Relaxed structures from a DFT study of gaseous AlH2(vinyl); name: dihydrido(vinyl)aluminium

They can include metastable forms and fragments. An ion may have rearranged or come apart. Learned potentials proposed many of the starting structures.

The neutral form of AlH2(vinyl) (1 Al, 2 C and 5 H atoms, singlet), relaxed in ωB97X-D3(BJ):
8
pbc="F F F"
Al -1.432 -0.039 -0.364
H -2.815 -0.606 0.164
H -1.352 0.794 -1.71
C 1.357 0.195 0.082
C 0.232 -0.32 0.588
H 1.357 0.766 -0.845
H 2.329 0.082 0.561
H 0.323 -0.872 1.523

The cation of AlH2(vinyl) (1 Al, 2 C and 5 H atoms, charge +1, doublet), relaxed in ωB97X-D3(BJ):
8
pbc="F F F"
Al -1.273 0.205 -0.898
H -1.723 1.54 -0.233
H -1.503 -0.705 -2.137
C 1.101 0.208 0.759
C 0.181 -0.665 0.369
H 0.855 1.196 1.15
H 2.166 -0.022 0.64
H 0.196 -1.757 0.35

The anion of AlH2(vinyl) (1 Al, 2 C and 5 H atoms, charge -1, doublet), relaxed in ωB97X-D3(BJ):
8
pbc="F F F"
Al -1.471 -0.643 -0.212
H -2.555 -0.59 1.009
H -1.843 0.354 -1.45
C 1.316 0.438 -0.192
C 0.389 -0.302 0.433
H 1.089 0.96 -1.122
H 2.337 0.563 0.178
H 0.737 -0.781 1.357
